Relaxed structures from a DFT study of the reaction SiH2Cl2 → SiH2Cl* + Cl* (dissociative adsorption) on bare Ru(0001)

They can include metastable forms and reference structures, such as a clean host or a free molecule. Learned potentials proposed many of the starting structures, and made any amorphous part.

A slab (Cl2H2Ru64Si), relaxed in r2SCAN+rVV10 with the first 32 atoms held:
69
Lattice="10.788 0 0 -5.394 9.3427 0 0 0 25" pbc="T T F"
Ru 0 1.557 6
Ru 2.697 1.557 6
Ru 5.394 1.557 6
Ru 8.091 1.557 6
Ru -1.348 3.893 6
Ru 1.349 3.893 6
Ru 4.046 3.893 6
Ru 6.743 3.893 6
Ru -2.697 6.229 6
Ru 0 6.229 6
Ru 2.697 6.229 6
Ru 5.394 6.229 6
Ru -4.045 8.564 6
Ru -1.348 8.564 6
Ru 1.349 8.564 6
Ru 4.046 8.564 6
Ru 1.349 0.779 8.126
Ru 4.045 0.779 8.126
Ru 6.743 0.779 8.126
Ru 9.44 0.779 8.126
Ru 0 3.114 8.126
Ru 2.697 3.114 8.126
Ru 5.394 3.114 8.126
Ru 8.091 3.114 8.126
Ru -1.348 5.45 8.126
Ru 1.349 5.45 8.126
Ru 4.046 5.45 8.126
Ru 6.743 5.45 8.126
Ru -2.697 7.786 8.126
Ru 0 7.786 8.126
Ru 2.697 7.786 8.126
Ru 5.394 7.786 8.126
Ru 5.39 1.553 10.244
Ru -1.345 3.887 10.245
Ru 1.343 3.89 10.241
Ru 4.04 3.896 10.249
Ru 6.744 3.897 10.243
Ru -2.706 6.233 10.238
Ru 0.005 6.229 10.24
Ru 2.703 6.232 10.232
Ru -0.005 1.553 10.256
Ru 2.698 1.555 10.254
Ru 8.083 1.559 10.263
Ru 5.398 6.228 10.255
Ru -4.047 8.569 10.264
Ru -1.35 8.558 10.263
Ru 1.348 8.561 10.262
Ru 4.045 8.57 10.258
Ru 1.346 0.79 12.298
Ru 4.027 0.801 12.291
Ru 6.747 0.797 12.292
Ru 9.428 0.785 12.301
Ru -0.013 3.081 12.305
Ru 2.702 3.092 12.313
Ru 5.396 3.11 12.298
Ru 8.075 3.095 12.295
Ru 4.06 5.455 12.31
Ru 6.71 5.453 12.296
Ru -2.74 7.809 12.298
Ru 2.718 7.806 12.298
Ru 5.388 7.785 12.301
Ru -1.428 5.426 12.393
Ru 1.381 5.438 12.383
Ru -0.001 7.833 12.357
H 2.671 4.722 13.413
H -1.841 5.5 14.006
Si 0.004 5.723 14.213
Cl -0.084 7.795 14.885
Cl 0.077 4.707 15.996

A slab (Cl2H2Ru64Si), relaxed in r2SCAN+rVV10 with the first 32 atoms held:
69
Lattice="10.788 0 0 -5.394 9.3427 0 0 0 25" pbc="T T F"
Ru 0 1.557 6
Ru 2.697 1.557 6
Ru 5.394 1.557 6
Ru 8.091 1.557 6
Ru -1.348 3.893 6
Ru 1.349 3.893 6
Ru 4.046 3.893 6
Ru 6.743 3.893 6
Ru -2.697 6.229 6
Ru 0 6.229 6
Ru 2.697 6.229 6
Ru 5.394 6.229 6
Ru -4.045 8.564 6
Ru -1.348 8.564 6
Ru 1.349 8.564 6
Ru 4.046 8.564 6
Ru 1.349 0.779 8.126
Ru 4.045 0.779 8.126
Ru 6.743 0.779 8.126
Ru 9.44 0.779 8.126
Ru 0 3.114 8.126
Ru 2.697 3.114 8.126
Ru 5.394 3.114 8.126
Ru 8.091 3.114 8.126
Ru -1.348 5.45 8.126
Ru 1.349 5.45 8.126
Ru 4.046 5.45 8.126
Ru 6.743 5.45 8.126
Ru -2.697 7.786 8.126
Ru 0 7.786 8.126
Ru 2.697 7.786 8.126
Ru 5.394 7.786 8.126
Ru 2.698 1.553 10.249
Ru 1.343 3.898 10.249
Ru 6.749 3.896 10.236
Ru -2.719 6.218 10.219
Ru 5.398 6.237 10.237
Ru -4.055 8.565 10.25
Ru 1.354 8.57 10.235
Ru 0.004 1.563 10.27
Ru 5.39 1.564 10.268
Ru 8.087 1.558 10.264
Ru -1.354 3.888 10.25
Ru 4.049 3.897 10.255
Ru -0.008 6.233 10.252
Ru 2.698 6.227 10.267
Ru -1.352 8.559 10.253
Ru 4.043 8.563 10.264
Ru 1.334 0.799 12.301
Ru 4.029 0.817 12.293
Ru 6.744 0.791 12.322
Ru 9.473 0.802 12.293
Ru 0.006 3.098 12.301
Ru 2.698 3.118 12.298
Ru 5.399 3.136 12.298
Ru 8.088 3.104 12.301
Ru 1.371 5.422 12.293
Ru 4.063 5.45 12.298
Ru 0.042 7.813 12.301
Ru 2.705 7.784 12.323
Ru 5.382 7.792 12.302
Ru -1.27 5.408 12.387
Ru 6.667 5.41 12.359
Ru -2.698 7.882 12.389
H -0.855 5.324 13.973
Si -2.717 6.22 14.032
H -2.557 8.306 13.968
Cl 1.359 8.577 14.25
Cl -2.695 6.235 16.071

A slab (Cl2H2Ru64Si), relaxed in r2SCAN+rVV10 with the first 32 atoms held:
69
Lattice="10.788 0 0 -5.394 9.3427 0 0 0 25" pbc="T T F"
Ru 0 1.557 6
Ru 2.697 1.557 6
Ru 5.394 1.557 6
Ru 8.091 1.557 6
Ru -1.348 3.893 6
Ru 1.349 3.893 6
Ru 4.046 3.893 6
Ru 6.743 3.893 6
Ru -2.697 6.229 6
Ru 0 6.229 6
Ru 2.697 6.229 6
Ru 5.394 6.229 6
Ru -4.045 8.564 6
Ru -1.348 8.564 6
Ru 1.349 8.564 6
Ru 4.046 8.564 6
Ru 1.349 0.779 8.126
Ru 4.045 0.779 8.126
Ru 6.743 0.779 8.126
Ru 9.44 0.779 8.126
Ru 0 3.114 8.126
Ru 2.697 3.114 8.126
Ru 5.394 3.114 8.126
Ru 8.091 3.114 8.126
Ru -1.348 5.45 8.126
Ru 1.349 5.45 8.126
Ru 4.046 5.45 8.126
Ru 6.743 5.45 8.126
Ru -2.697 7.786 8.126
Ru 0 7.786 8.126
Ru 2.697 7.786 8.126
Ru 5.394 7.786 8.126
Ru -0.009 1.542 10.224
Ru 5.385 1.562 10.249
Ru 1.348 3.893 10.239
Ru 6.74 3.896 10.248
Ru 2.706 6.243 10.224
Ru -1.351 8.564 10.247
Ru 4.043 8.566 10.237
Ru 2.688 1.565 10.26
Ru 8.092 1.566 10.257
Ru -1.352 3.895 10.253
Ru 4.035 3.897 10.26
Ru -2.71 6.236 10.255
Ru -0.004 6.23 10.252
Ru 5.397 6.224 10.262
Ru -4.041 8.563 10.261
Ru 1.342 8.559 10.257
Ru 1.358 0.772 12.298
Ru 4.038 0.785 12.299
Ru 6.725 0.788 12.3
Ru 9.414 0.751 12.309
Ru 2.712 3.105 12.322
Ru 5.385 3.117 12.299
Ru 8.046 3.098 12.31
Ru 4.056 5.446 12.299
Ru -1.386 5.471 12.345
Ru 6.713 5.454 12.297
Ru -2.715 7.81 12.296
Ru -0.009 7.835 12.312
Ru 2.707 7.821 12.308
Ru 5.396 7.785 12.296
Ru -0.004 3.081 12.374
Ru 1.375 5.469 12.372
H -1.261 2.318 13.404
H 1.403 6.946 13.398
Si 0.54 4.361 14.227
Cl -1.287 5.409 14.873
Cl 1.392 3.867 16.025

A slab (Cl2H2Ru64Si), relaxed in r2SCAN+rVV10 with the first 32 atoms held:
69
Lattice="10.788 0 0 -5.394 9.3427 0 0 0 25" pbc="T T F"
Ru 0 1.557 6
Ru 2.697 1.557 6
Ru 5.394 1.557 6
Ru 8.091 1.557 6
Ru -1.348 3.893 6
Ru 1.348 3.893 6
Ru 4.045 3.893 6
Ru 6.743 3.893 6
Ru -2.697 6.228 6
Ru 0 6.228 6
Ru 2.697 6.228 6
Ru 5.394 6.228 6
Ru -4.045 8.564 6
Ru -1.348 8.564 6
Ru 1.348 8.564 6
Ru 4.045 8.564 6
Ru 1.348 0.779 8.126
Ru 4.045 0.779 8.126
Ru 6.743 0.779 8.126
Ru 9.44 0.779 8.126
Ru 0 3.114 8.126
Ru 2.697 3.114 8.126
Ru 5.394 3.114 8.126
Ru 8.091 3.114 8.126
Ru -1.348 5.45 8.126
Ru 1.348 5.45 8.126
Ru 4.045 5.45 8.126
Ru 6.743 5.45 8.126
Ru -2.697 7.786 8.126
Ru 0 7.786 8.126
Ru 2.697 7.786 8.126
Ru 5.394 7.786 8.126
Ru 5.393 1.553 10.244
Ru -1.353 3.886 10.233
Ru 4.039 3.898 10.245
Ru 6.744 3.896 10.249
Ru -2.7 6.236 10.242
Ru -0.006 6.225 10.241
Ru -1.361 8.564 10.245
Ru 1.353 8.571 10.238
Ru -0.001 1.555 10.258
Ru 2.697 1.564 10.263
Ru 8.084 1.555 10.255
Ru 1.341 3.896 10.262
Ru 2.688 6.232 10.262
Ru 5.387 6.229 10.253
Ru -4.05 8.569 10.256
Ru 4.047 8.565 10.264
Ru 1.353 0.786 12.301
Ru 4.028 0.803 12.295
Ru 6.757 0.803 12.297
Ru 9.437 0.785 12.301
Ru -0.001 3.086 12.297
Ru 2.703 3.1 12.292
Ru 5.381 3.115 12.298
Ru 8.081 3.1 12.31
Ru 4.067 5.455 12.291
Ru 6.713 5.457 12.313
Ru -2.727 7.814 12.306
Ru 2.733 7.811 12.297
Ru 5.398 7.782 12.298
Ru -1.383 5.427 12.383
Ru 1.383 5.429 12.357
Ru 0.013 7.867 12.393
H -2.644 4.668 13.415
H 0.293 8.201 14
Si -0.449 6.481 14.212
Cl 1.385 5.516 14.886
Cl -1.366 6.931 15.994
